Relaxed structures from a DFT study of acetylacetone (enol) adsorbed on hydroxylated bixbyite In2O3(111), with 3.4 bridging OH per nm²

They can include metastable forms and reference structures, such as a clean host or a free molecule. Learned potentials proposed many of the starting structures, and made any amorphous part.

A slab (C5H20In48O80), relaxed in r2SCAN+rVV10 with the first 49 atoms held:
153
Lattice="14.3236 0 0 -7.1618 12.4046 0 0 0 32" pbc="T T F"
H 4.276 0.312 5.001
H 11.913 3.546 5
H 5.291 8.563 5
H 0.086 6.326 5.257
H -1.729 9.163 5.256
H 1.632 9.319 5.257
O 4.125 0.157 5.938
O 12.12 3.493 5.937
O 5.232 8.755 5.94
O -0.043 6.332 6.211
O 1.694 9.202 6.211
O -1.659 9.272 6.21
O 3.449 5.996 6.622
O -3.696 6.417 6.621
O 0.241 12.394 6.621
O 8.838 3.029 6.812
O 5.363 3.233 6.812
O 7.277 6.14 6.812
O 10.528 0.131 6.859
O 2.008 3.218 6.858
O 8.942 9.053 6.859
In -1.904 5.331 7.169
In 3.492 8.091 7.17
In -1.595 11.385 7.169
In 3.666 1.933 7.328
In 7.031 1.986 7.265
In 10.812 2.209 7.328
In 9.084 5.096 7.264
In 5.364 5.319 7.264
In 7 8.26 7.328
In -0.003 8.269 7.389
In 1.7 5.216 7.525
In -3.497 8.32 7.525
In 1.79 11.269 7.525
In 0.347 2.245 7.673
In -5.394 10.978 7.673
In 5.04 11.583 7.672
O 1.87 0.644 7.817
O 12.826 1.298 7.816
O 6.782 10.46 7.818
O -0.257 4.351 8.133
O 3.517 10.007 8.134
O -3.268 10.448 8.133
O 5.279 0.783 8.196
O 11.002 4.181 8.196
O 5.197 7.437 8.195
O -1.653 7.294 8.305
O 1.667 7.327 8.305
O -0.021 10.185 8.306
O 7.286 2.264 9.331
O 5.412 4.936 9.342
O 8.659 5.198 9.314
O 10.556 1.844 9.536
O 7.443 8.188 9.528
O 3.477 2.351 9.565
O 1.945 4.887 9.726
O -3.919 8.272 9.667
O 1.957 11.659 9.677
O -5.544 11.107 9.843
O 5.274 11.653 9.845
O 0.301 2.042 9.85
In 2.052 0.842 10.148
In 5.397 1.29 10.204
In 12.556 1.353 10.18
In 10.49 4.007 10.197
In 5.578 7.068 10.193
In 6.894 10.179 10.156
In -3.534 10.3 10.331
In 3.575 10.345 10.307
In 7.128 4.133 10.372
In 0.005 4.168 10.371
In 1.756 6.945 10.449
In 8.912 6.965 10.426
In -2.088 7.372 10.424
In 0.262 10.509 10.446
In 8.744 1.202 10.456
In 3.797 4.213 10.55
O -0.3 6.271 10.82
O 1.92 9.027 10.765
O -1.57 9.526 10.791
O 5.203 9.032 10.936
O -3.261 12.356 10.92
O -1.92 3.397 10.97
O 6.878 0.103 11.117
O 10.765 5.876 11.076
O 3.779 6.413 11.111
O 5.549 3.061 11.42
O 8.854 3.331 11.372
O 6.902 5.986 11.455
O 1.628 0.911 12.264
O 12.67 0.957 12.317
O 7.198 10.467 12.301
O 8.989 7.485 12.425
O 9.159 0.865 12.457
O -3.846 10.139 12.506
O 3.638 10.708 12.455
O 0.32 3.981 12.572
O -2.123 7.589 12.565
O 3.354 4.137 12.676
O 1.538 6.992 12.744
O 0.435 10.305 12.667
In 2.094 9.157 12.971
In -1.641 3.111 13.131
In -0.422 6.312 13.058
In 5.385 9.465 13.084
In -1.616 9.559 13.071
In -3.631 12.203 13.07
In 3.49 6.218 13.209
In 7.158 12.381 13.21
In 10.628 6.302 13.277
In 0.195 12.39 13.307
In 10.87 0.204 13.441
In 1.885 2.782 13.401
In 8.99 2.933 13.431
In 7.391 6.364 13.443
In 5.244 2.981 13.488
In 8.777 9.296 13.464
O -1.978 5.111 13.806
O 3.802 8.249 13.76
O -1.728 11.541 13.779
O 3.663 1.679 13.924
O 7.098 2.082 13.893
O 8.957 5.033 13.911
O 10.927 2.303 14.027
O 5.516 5.295 14.083
O 6.916 8.318 14.073
O 0.045 1.883 14.402
O -0.365 8.217 14.42
O -5.508 11.369 14.404
O 5.475 11.449 14.401
O -4.163 8.045 14.709
O 1.982 11.86 14.663
H -0.81 8.084 15.264
H 0.042 1.933 15.364
C 4.999 5.113 15.427
H 5.551 11.329 15.352
H -5.407 11.494 15.354
O 2.344 3.746 15.462
H 0.307 5.262 15.545
O 4.904 3.691 15.606
C 3.62 5.737 15.561
H -4.366 7.855 15.629
H 1.917 11.975 15.615
H 3.927 3.454 15.651
C 2.428 5.021 15.667
H 1.191 6.797 15.821
H 3.61 6.771 15.889
C 1.161 5.731 16.044
H 6.127 6.74 16.242
H 6.954 5.157 16.279
C 5.998 5.669 16.418
H 0.998 5.6 17.118
H 5.657 5.507 17.44

A slab (C5H20In48O80), relaxed in r2SCAN+rVV10 with the first 49 atoms held:
153
Lattice="14.3236 0 0 -7.1618 12.4046 0 0 0 32" pbc="T T F"
H 4.276 0.312 5.001
H 11.913 3.546 5
H 5.291 8.563 5
H 0.086 6.326 5.257
H -1.729 9.163 5.256
H 1.632 9.319 5.257
O 4.125 0.157 5.938
O 12.12 3.493 5.937
O 5.232 8.755 5.94
O -0.043 6.332 6.211
O 1.694 9.202 6.211
O -1.659 9.272 6.21
O 3.449 5.996 6.622
O -3.696 6.417 6.621
O 0.241 12.394 6.621
O 8.838 3.029 6.812
O 5.363 3.233 6.812
O 7.277 6.14 6.812
O 10.528 0.131 6.859
O 2.008 3.218 6.858
O 8.942 9.053 6.859
In -1.904 5.331 7.169
In 3.492 8.091 7.17
In -1.595 11.385 7.169
In 3.666 1.933 7.328
In 7.031 1.986 7.265
In 10.812 2.209 7.328
In 9.084 5.096 7.264
In 5.364 5.319 7.264
In 7 8.26 7.328
In -0.003 8.269 7.389
In 1.7 5.216 7.525
In -3.497 8.32 7.525
In 1.79 11.269 7.525
In 0.347 2.245 7.673
In -5.394 10.978 7.673
In 5.04 11.583 7.672
O 1.87 0.644 7.817
O 12.826 1.298 7.816
O 6.782 10.46 7.818
O -0.257 4.351 8.133
O 3.517 10.007 8.134
O -3.268 10.448 8.133
O 5.279 0.783 8.196
O 11.002 4.181 8.196
O 5.197 7.437 8.195
O -1.653 7.294 8.305
O 1.667 7.327 8.305
O -0.021 10.185 8.306
O 7.333 2.237 9.328
O 5.466 4.924 9.317
O 8.724 5.179 9.334
O 10.549 1.831 9.548
O 3.477 2.359 9.521
O 7.45 8.213 9.522
O 1.939 4.891 9.69
O -3.908 8.274 9.688
O 1.962 11.647 9.711
O 0.301 2.041 9.843
O -5.558 11.142 9.844
O 5.25 11.647 9.854
In 12.559 1.354 10.136
In 2.055 0.877 10.157
In 5.382 1.323 10.176
In 10.499 4.03 10.205
In 5.582 7.069 10.2
In 6.885 10.186 10.166
In 0 4.174 10.326
In -3.577 10.331 10.313
In 3.561 10.315 10.341
In 7.165 4.113 10.364
In 8.905 6.974 10.448
In 8.767 1.178 10.507
In 3.82 4.24 10.457
In 1.797 6.94 10.465
In -2.062 7.386 10.464
In 0.271 10.456 10.453
O -0.309 6.261 10.797
O 1.889 9.039 10.811
O -1.615 9.534 10.78
O -1.927 3.387 10.932
O -3.267 12.392 10.946
O 6.853 0.074 11.038
O 5.198 9.041 10.952
O 10.82 5.911 11.119
O 3.804 6.404 11.101
O 5.616 3.03 11.394
O 8.893 3.245 11.393
O 7.011 6.012 11.362
O 1.647 1.005 12.294
O 12.7 0.962 12.277
O 7.204 10.477 12.296
O 0.264 3.984 12.514
O 3.342 4.066 12.461
O 9.013 7.471 12.451
O -3.887 10.193 12.487
O 3.577 10.656 12.54
O 9.056 0.73 12.634
O 1.56 6.959 12.665
O 0.323 10.292 12.741
O -1.912 7.623 12.781
In -0.316 6.103 13.037
In -1.783 9.675 12.983
In 7.093 0.083 13.134
In -1.675 3.094 13.086
In 2.023 9.058 13.083
In 5.355 9.399 13.117
In -3.727 12.353 13.098
In -7.124 12.4 13.198
In 3.515 6.071 13.31
In 10.639 6.338 13.3
In 10.97 0.194 13.353
In 7.279 6.286 13.435
In 8.746 9.287 13.446
In 8.945 2.946 13.47
In 1.888 2.969 13.479
In 5.192 3.192 13.459
O -2.026 5.064 13.764
O 3.794 8.135 13.767
O -1.858 11.626 13.788
O 7.015 2.113 13.913
O 8.947 5.032 13.892
O 5.484 5.242 13.879
O 3.657 1.841 14.044
O 10.897 2.264 13.978
O 6.919 8.293 14.037
O 5.57 11.437 14.338
O 0.034 1.948 14.399
O -5.469 11.42 14.394
O 2.314 4.776 14.706
O -4.151 8.114 14.72
O 0.236 7.225 14.963
O 1.485 9.912 15.243
H 1.732 5.21 15.338
H 5.485 11.396 15.296
H -5.401 11.554 15.345
H -0.09 1.942 15.354
H 2.423 11.167 15.389
O 3.038 11.978 15.408
H -4.46 7.877 15.599
C -0.62 7.756 15.724
H -1.936 6.071 15.756
C 0.355 10.088 15.82
H 0.353 12.259 15.776
H 9.74 0.287 15.86
C -0.663 9.144 15.996
C -1.6 6.864 16.429
C 0.125 11.437 16.463
H -1.509 9.482 16.579
H -2.443 7.413 16.843
H -0.902 11.568 16.792
H -1.062 6.383 17.253
H 0.793 11.54 17.324

A slab (C5H20In48O80), relaxed in r2SCAN+rVV10 with the first 49 atoms held:
153
Lattice="14.3236 0 0 -7.1618 12.4046 0 0 0 32" pbc="T T F"
H 4.276 0.312 5.001
H 11.913 3.546 5
H 5.291 8.563 5
H 0.086 6.326 5.257
H -1.729 9.163 5.256
H 1.632 9.319 5.257
O 4.125 0.157 5.938
O 12.12 3.493 5.937
O 5.232 8.755 5.94
O -0.043 6.332 6.211
O 1.694 9.202 6.211
O -1.659 9.272 6.21
O 3.449 5.996 6.622
O -3.696 6.417 6.621
O 0.241 12.394 6.621
O 8.838 3.029 6.812
O 5.363 3.233 6.812
O 7.277 6.14 6.812
O 10.528 0.131 6.859
O 2.008 3.218 6.858
O 8.942 9.053 6.859
In -1.904 5.331 7.169
In 3.492 8.091 7.17
In -1.595 11.385 7.169
In 3.666 1.933 7.328
In 7.031 1.986 7.265
In 10.812 2.209 7.328
In 9.084 5.096 7.264
In 5.364 5.319 7.264
In 7 8.26 7.328
In -0.003 8.269 7.389
In 1.7 5.216 7.525
In -3.497 8.32 7.525
In 1.79 11.269 7.525
In 0.347 2.245 7.673
In -5.394 10.978 7.673
In 5.04 11.583 7.672
O 1.87 0.644 7.817
O 12.826 1.298 7.816
O 6.782 10.46 7.818
O -0.257 4.351 8.133
O 3.517 10.007 8.134
O -3.268 10.448 8.133
O 5.279 0.783 8.196
O 11.002 4.181 8.196
O 5.197 7.437 8.195
O -1.653 7.294 8.305
O 1.667 7.327 8.305
O -0.021 10.185 8.306
O 7.317 2.256 9.321
O 5.453 4.942 9.324
O 8.72 5.216 9.325
O 10.555 1.848 9.521
O 3.479 2.342 9.522
O 7.446 8.219 9.522
O 1.937 4.886 9.692
O -3.908 8.285 9.69
O 1.967 11.639 9.691
O 0.291 2.021 9.848
O -5.559 11.135 9.851
O 5.252 11.643 9.853
In 2.055 0.87 10.159
In 5.416 1.283 10.201
In 12.536 1.343 10.164
In 10.507 4.054 10.204
In 5.562 7.073 10.203
In 6.881 10.187 10.167
In 0.004 4.139 10.31
In -3.576 10.33 10.32
In 3.56 10.321 10.339
In 8.762 1.2 10.441
In 7.162 4.137 10.362
In 3.819 4.217 10.45
In 1.791 6.936 10.466
In 8.9 6.99 10.453
In -2.062 7.404 10.452
In 0.279 10.484 10.467
O -0.301 6.255 10.761
O 1.887 9.019 10.822
O -1.601 9.532 10.786
O -1.928 3.387 10.947
O 5.195 9.039 10.949
O -3.27 12.381 10.936
O 6.886 0.063 11.108
O 10.845 5.935 11.127
O 3.771 6.41 11.12
O 5.606 3.036 11.373
O 8.891 3.346 11.371
O 6.991 6.034 11.373
O 12.655 0.941 12.309
O 1.652 0.983 12.309
O 7.186 10.478 12.313
O 9.153 0.865 12.437
O 0.268 3.951 12.5
O 3.332 4.055 12.451
O 9.021 7.49 12.451
O -3.867 10.193 12.519
O 3.592 10.643 12.529
O 1.491 6.944 12.803
O -1.882 7.632 12.818
O 0.382 10.26 12.785
In -0.372 6.035 12.92
In -1.735 9.706 12.976
In -1.691 3.054 13.107
In 2.075 9.062 13.072
In 5.356 9.402 13.112
In -3.682 12.353 13.088
In 7.163 12.4 13.209
In 7.349 0.037 13.294
In 3.517 6.037 13.31
In 10.64 6.349 13.313
In 10.849 0.177 13.448
In 8.979 2.964 13.437
In 5.241 3.152 13.442
In 7.275 6.284 13.442
In 1.9 2.932 13.464
In 8.748 9.293 13.46
O -1.78 11.676 13.709
O -2.02 5.056 13.769
O 3.812 8.102 13.752
O 7.072 2.13 13.895
O 8.956 5.058 13.9
O 5.478 5.215 13.894
O 10.899 2.274 14.041
O 6.917 8.294 14.049
O 3.679 1.834 14.062
O 0.037 1.94 14.402
O -5.5 11.412 14.408
O 5.482 11.464 14.402
O 1.987 12.003 14.742
O 2.263 4.739 14.751
O -4.203 8.07 14.791
H 0.87 6.434 15.334
O 1.086 9.003 15.334
H -0.104 1.949 15.355
H 5.529 11.344 15.356
H -5.456 11.544 15.36
H 9.078 0.114 15.552
H 2.677 4.577 15.605
H -0.93 6.452 15.57
H 9.654 7.726 15.562
C 0.017 8.399 15.613
C 0.025 6.919 15.829
C -1.209 9.1 15.827
H 0.627 10.624 15.777
H -2.135 8.546 15.921
C -1.214 10.442 16.155
O -0.121 11.166 16.157
H -2.476 12.136 16.17
H -3.315 10.568 16.4
C -2.425 11.151 16.634
H 0.161 6.752 16.904
H -2.358 11.281 17.718

A slab (C5H20In48O80), relaxed in r2SCAN+rVV10 with the first 49 atoms held:
153
Lattice="14.3236 0 0 -7.1618 12.4046 0 0 0 32" pbc="T T F"
H 4.276 0.312 5.001
H 11.913 3.546 5
H 5.291 8.563 5
H 0.086 6.326 5.257
H -1.729 9.163 5.256
H 1.632 9.319 5.257
O 4.125 0.157 5.938
O 12.12 3.493 5.937
O 5.232 8.755 5.94
O -0.043 6.332 6.211
O 1.694 9.202 6.211
O -1.659 9.272 6.21
O 3.449 5.996 6.622
O -3.696 6.417 6.621
O 0.241 12.394 6.621
O 8.838 3.029 6.812
O 5.363 3.233 6.812
O 7.277 6.14 6.812
O 10.528 0.131 6.859
O 2.008 3.218 6.858
O 8.942 9.053 6.859
In -1.904 5.331 7.169
In 3.492 8.091 7.17
In -1.595 11.385 7.169
In 3.666 1.933 7.328
In 7.031 1.986 7.265
In 10.812 2.209 7.328
In 9.084 5.096 7.264
In 5.364 5.319 7.264
In 7 8.26 7.328
In -0.003 8.269 7.389
In 1.7 5.216 7.525
In -3.497 8.32 7.525
In 1.79 11.269 7.525
In 0.347 2.245 7.673
In -5.394 10.978 7.673
In 5.04 11.583 7.672
O 1.87 0.644 7.817
O 12.826 1.298 7.816
O 6.782 10.46 7.818
O -0.257 4.351 8.133
O 3.517 10.007 8.134
O -3.268 10.448 8.133
O 5.279 0.783 8.196
O 11.002 4.181 8.196
O 5.197 7.437 8.195
O -1.653 7.294 8.305
O 1.667 7.327 8.305
O -0.021 10.185 8.306
O 7.319 2.244 9.327
O 5.458 4.942 9.322
O 8.716 5.212 9.326
O 10.551 1.844 9.526
O 3.479 2.339 9.519
O 7.45 8.215 9.524
O 1.936 4.879 9.69
O -3.91 8.279 9.689
O 1.963 11.643 9.696
O -5.561 11.141 9.848
O 5.259 11.645 9.85
O 0.29 2.024 9.851
In 2.056 0.874 10.165
In 5.42 1.277 10.205
In 12.535 1.344 10.168
In 10.501 4.048 10.205
In 5.568 7.067 10.2
In 6.887 10.185 10.159
In -0.001 4.144 10.321
In -3.582 10.333 10.309
In 3.57 10.332 10.321
In 7.164 4.131 10.366
In 3.821 4.213 10.443
In 8.761 1.198 10.466
In 1.785 6.924 10.458
In 8.903 6.985 10.461
In -2.061 7.394 10.454
In 0.273 10.485 10.465
O -0.296 6.253 10.784
O 1.899 9.019 10.785
O -1.608 9.537 10.762
O -1.932 3.386 10.947
O 5.196 9.037 10.936
O -3.267 12.385 10.948
O 6.881 0.052 11.135
O 10.836 5.928 11.13
O 3.771 6.41 11.11
O 5.598 3.039 11.365
O 8.889 3.336 11.38
O 6.99 6.03 11.38
O 12.64 0.937 12.313
O 1.647 0.978 12.311
O 7.184 10.478 12.31
O 3.328 4.054 12.444
O 9.138 0.862 12.467
O 0.26 3.958 12.515
O 9.015 7.483 12.465
O -3.885 10.201 12.489
O 3.611 10.644 12.518
O 1.51 6.953 12.798
O -1.886 7.628 12.776
O 0.366 10.202 12.785
In -1.767 9.695 12.938
In -0.366 6.056 12.975
In 2.113 9.064 12.983
In -1.705 3.051 13.104
In 5.38 9.401 13.087
In -3.673 12.342 13.109
In 7.153 12.403 13.204
In 7.334 0.006 13.332
In 3.514 6.029 13.29
In 10.646 6.343 13.322
In 5.239 3.15 13.436
In 10.82 0.168 13.482
In 1.893 2.925 13.451
In 8.965 2.951 13.455
In 7.28 6.282 13.451
In 8.757 9.294 13.466
O 3.84 8.096 13.737
O -2.021 5.047 13.783
O -1.787 11.613 13.775
O 7.05 2.123 13.878
O 8.956 5.049 13.904
O 5.47 5.218 13.901
O 3.673 1.836 14.047
O 10.894 2.264 14.05
O 6.92 8.299 14.063
O 0.029 1.933 14.41
O -5.504 11.406 14.403
O 5.465 11.464 14.415
O 2.226 4.743 14.747
O -4.108 8.124 14.705
O 1.889 12.029 14.743
H 0.328 8.063 15.131
H 1.822 11.179 15.194
O -0.194 7.193 15.314
O 1.464 9.013 15.335
H -0.106 1.913 15.362
H 5.556 11.366 15.369
H -5.422 11.526 15.355
H 2.697 4.558 15.566
H -4.272 7.958 15.638
H -0.514 4.783 15.95
H 4.127 8.696 15.99
C 0.459 6.621 16.31
C 2.09 8.418 16.278
C 3.382 8.991 16.741
C -0.151 5.365 16.799
C 1.584 7.222 16.834
H 3.325 10.081 16.752
H 0.55 4.789 17.399
H -1.026 5.613 17.407
H 2.11 6.742 17.645
H 3.68 8.613 17.717

A slab (C5H20In48O80), relaxed in r2SCAN+rVV10 with the first 49 atoms held:
153
Lattice="14.3236 0 0 -7.1618 12.4046 0 0 0 32" pbc="T T F"
H 4.276 0.312 5.001
H 11.913 3.546 5
H 5.291 8.563 5
H 0.086 6.326 5.257
H -1.729 9.163 5.256
H 1.632 9.319 5.257
O 4.125 0.157 5.938
O 12.12 3.493 5.937
O 5.232 8.755 5.94
O -0.043 6.332 6.211
O 1.694 9.202 6.211
O -1.659 9.272 6.21
O 3.449 5.996 6.622
O -3.696 6.417 6.621
O 0.241 12.394 6.621
O 8.838 3.029 6.812
O 5.363 3.233 6.812
O 7.277 6.14 6.812
O 10.528 0.131 6.859
O 2.008 3.218 6.858
O 8.942 9.053 6.859
In -1.904 5.331 7.169
In 3.492 8.091 7.17
In -1.595 11.385 7.169
In 3.666 1.933 7.328
In 7.031 1.986 7.265
In 10.812 2.209 7.328
In 9.084 5.096 7.264
In 5.364 5.319 7.264
In 7 8.26 7.328
In -0.003 8.269 7.389
In 1.7 5.216 7.525
In -3.497 8.32 7.525
In 1.79 11.269 7.525
In 0.347 2.245 7.673
In -5.394 10.978 7.673
In 5.04 11.583 7.672
O 1.87 0.644 7.817
O 12.826 1.298 7.816
O 6.782 10.46 7.818
O -0.257 4.351 8.133
O 3.517 10.007 8.134
O -3.268 10.448 8.133
O 5.279 0.783 8.196
O 11.002 4.181 8.196
O 5.197 7.437 8.195
O -1.653 7.294 8.305
O 1.667 7.327 8.305
O -0.021 10.185 8.306
O 7.339 2.227 9.335
O 5.467 4.941 9.319
O 8.728 5.182 9.339
O 3.475 2.355 9.511
O 7.455 8.204 9.522
O 10.544 1.83 9.557
O 1.939 4.89 9.686
O -3.912 8.265 9.682
O 1.959 11.648 9.721
O 0.297 2.028 9.84
O -5.562 11.142 9.837
O 5.255 11.647 9.849
In 2.059 0.875 10.143
In 12.548 1.349 10.147
In 5.405 1.303 10.188
In 10.501 4.028 10.21
In 5.576 7.065 10.202
In 6.888 10.18 10.155
In 0.007 4.15 10.306
In -3.587 10.326 10.299
In 3.569 10.325 10.336
In 7.167 4.11 10.365
In 3.819 4.23 10.445
In -2.061 7.389 10.45
In 1.794 6.941 10.461
In 8.906 6.97 10.46
In 0.27 10.484 10.476
In 8.765 1.177 10.554
O -0.29 6.26 10.771
O 1.897 9.028 10.809
O -1.614 9.529 10.752
O -1.92 3.391 10.937
O 5.202 9.039 10.934
O -3.269 12.387 10.925
O 6.867 0.088 11.119
O 10.848 5.912 11.132
O 3.774 6.414 11.103
O 5.578 3.054 11.357
O 8.896 3.26 11.401
O 7.004 6.012 11.375
O 1.653 1.004 12.286
O 12.701 0.953 12.285
O 7.213 10.469 12.284
O -3.901 10.178 12.45
O 0.279 3.965 12.486
O 3.322 4.086 12.453
O 9.032 7.459 12.462
O 3.616 10.665 12.532
O 9.085 0.743 12.664
O 0.328 10.271 12.749
O 1.502 6.976 12.801
O -1.864 7.628 12.797
In -0.338 6.052 12.948
In -1.786 9.692 12.932
In 2.081 9.089 13.035
In -1.662 3.085 13.094
In 5.395 9.396 13.096
In -3.729 12.353 13.074
In -7.12 12.393 13.187
In 7.144 0.072 13.285
In 3.519 6.068 13.306
In -3.661 6.339 13.325
In 10.975 0.202 13.412
In 5.199 3.204 13.429
In 7.291 6.28 13.45
In 8.767 9.28 13.447
In 1.895 2.954 13.473
In 8.957 2.951 13.486
O 3.847 8.116 13.701
O -1.897 11.614 13.745
O 7.005 2.19 13.836
O -1.983 5.075 13.791
O 8.969 5.043 13.904
O 5.472 5.252 13.895
O 3.666 1.847 14.044
O 10.92 2.29 13.977
O 6.947 8.294 14.047
O 0.045 1.948 14.39
O -5.457 11.414 14.38
O 5.602 11.432 14.355
O 2.198 4.794 14.718
O -4.08 8.129 14.7
O 1.639 9.504 15.186
H -0.097 1.96 15.343
H 5.588 11.407 15.317
H -5.381 11.552 15.33
H 3.003 10.897 15.39
O 3.066 11.868 15.412
O 0.523 12.122 15.428
H 1.022 7.105 15.535
H -0.72 7.527 15.496
H 2.091 12.073 15.512
H 2.483 4.7 15.632
H -4.28 7.951 15.623
C 0.594 9.194 15.834
H 5.233 0.445 16.012
C 0.246 7.732 15.974
C -0.309 11.501 16.188
C -0.28 10.126 16.426
C -1.376 12.347 16.81
H 0.121 7.469 17.026
H -1.074 9.72 17.04
H 6.262 0.721 17.41
H -2.061 11.773 17.432

A slab (C5H20In48O80), relaxed in r2SCAN+rVV10 with the first 49 atoms held:
153
Lattice="14.3236 0 0 -7.1618 12.4046 0 0 0 32" pbc="T T F"
H 4.276 0.312 5.001
H 11.913 3.546 5
H 5.291 8.563 5
H 0.086 6.326 5.257
H -1.729 9.163 5.256
H 1.632 9.319 5.257
O 4.125 0.157 5.938
O 12.12 3.493 5.937
O 5.232 8.755 5.94
O -0.043 6.332 6.211
O 1.694 9.202 6.211
O -1.659 9.272 6.21
O 3.449 5.996 6.622
O -3.696 6.417 6.621
O 0.241 12.394 6.621
O 8.838 3.029 6.812
O 5.363 3.233 6.812
O 7.277 6.14 6.812
O 10.528 0.131 6.859
O 2.008 3.218 6.858
O 8.942 9.053 6.859
In -1.904 5.331 7.169
In 3.492 8.091 7.17
In -1.595 11.385 7.169
In 3.666 1.933 7.328
In 7.031 1.986 7.265
In 10.812 2.209 7.328
In 9.084 5.096 7.264
In 5.364 5.319 7.264
In 7 8.26 7.328
In -0.003 8.269 7.389
In 1.7 5.216 7.525
In -3.497 8.32 7.525
In 1.79 11.269 7.525
In 0.347 2.245 7.673
In -5.394 10.978 7.673
In 5.04 11.583 7.672
O 1.87 0.644 7.817
O 12.826 1.298 7.816
O 6.782 10.46 7.818
O -0.257 4.351 8.133
O 3.517 10.007 8.134
O -3.268 10.448 8.133
O 5.279 0.783 8.196
O 11.002 4.181 8.196
O 5.197 7.437 8.195
O -1.653 7.294 8.305
O 1.667 7.327 8.305
O -0.021 10.185 8.306
O 7.309 2.258 9.323
O 5.469 4.965 9.338
O 8.725 5.241 9.336
O 10.54 1.834 9.514
O 3.488 2.352 9.525
O 7.463 8.217 9.558
O 1.958 4.887 9.682
O -3.908 8.275 9.718
O 1.946 11.643 9.686
O 0.288 2.017 9.834
O -5.558 11.133 9.849
O 5.249 11.651 9.839
In 12.531 1.348 10.145
In 6.873 10.195 10.144
In 2.059 0.875 10.157
In 5.411 1.293 10.205
In 10.489 4.029 10.189
In 5.585 7.078 10.208
In 0.009 4.135 10.298
In -3.574 10.33 10.334
In 3.554 10.339 10.303
In 7.177 4.149 10.363
In 8.745 1.192 10.454
In 3.83 4.228 10.461
In 1.793 6.929 10.452
In -2.05 7.395 10.472
In 0.246 10.488 10.461
In 8.919 7.003 10.553
O -0.286 6.242 10.753
O 1.875 9.03 10.775
O -1.612 9.53 10.804
O -1.936 3.383 10.928
O 5.175 9.048 10.921
O -3.27 12.383 10.944
O 6.87 0.056 11.118
O 10.818 5.906 11.117
O 3.782 6.44 11.131
O 5.613 3.058 11.375
O 8.886 3.311 11.365
O 7.053 6.068 11.398
O 12.623 0.932 12.287
O 1.645 1.018 12.278
O 7.134 10.525 12.282
O 0.299 3.933 12.442
O 9.114 0.833 12.46
O 3.349 4.096 12.464
O -3.888 10.185 12.526
O 3.58 10.669 12.48
O 9.137 7.497 12.662
O 1.493 6.979 12.782
O -1.883 7.55 12.762
O 0.346 10.209 12.81
In -0.324 6.004 12.937
In 2.075 9.091 12.958
In -1.765 9.654 13.023
In -1.673 3.003 13.08
In 5.303 9.426 13.071
In -3.681 12.371 13.106
In -0.013 0.045 13.187
In 7.301 0.006 13.32
In 3.503 6.071 13.325
In 10.718 6.162 13.274
In 1.904 2.947 13.443
In 8.946 2.902 13.435
In 5.236 3.177 13.449
In 8.652 9.403 13.409
In 10.816 0.169 13.471
In 7.297 6.277 13.482
O -1.935 4.957 13.765
O 3.749 8.158 13.793
O -1.8 11.662 13.751
O 7.036 2.114 13.901
O 8.944 4.983 13.864
O 5.476 5.247 13.906
O 6.846 8.299 13.936
O 3.671 1.868 14.04
O 10.886 2.255 14.042
O -5.508 11.575 14.313
O 0.002 1.975 14.376
O 5.452 11.473 14.393
O 2.153 4.807 14.677
O 1.912 11.9 14.697
O -2.103 9.196 15.213
H -5.455 11.348 15.249
H -0.144 1.964 15.327
O -3.554 7 15.327
H -2.78 8.48 15.34
H 5.512 11.363 15.348
H 2.308 4.777 15.625
O -5.131 9.226 15.574
H -2.474 10.012 15.568
H 1.85 12.046 15.645
H 10.737 4.522 15.889
C 10.013 6.505 16.231
H 6.561 9.062 16.275
C 8.575 8.514 16.436
C 10.312 5.113 16.7
C 8.962 7.224 16.815
C 7.338 9.109 17.046
H 9.431 4.622 17.109
H 7.516 10.156 17.3
H 11.068 5.181 17.49
H 8.379 6.728 17.578
H 6.994 8.57 17.927
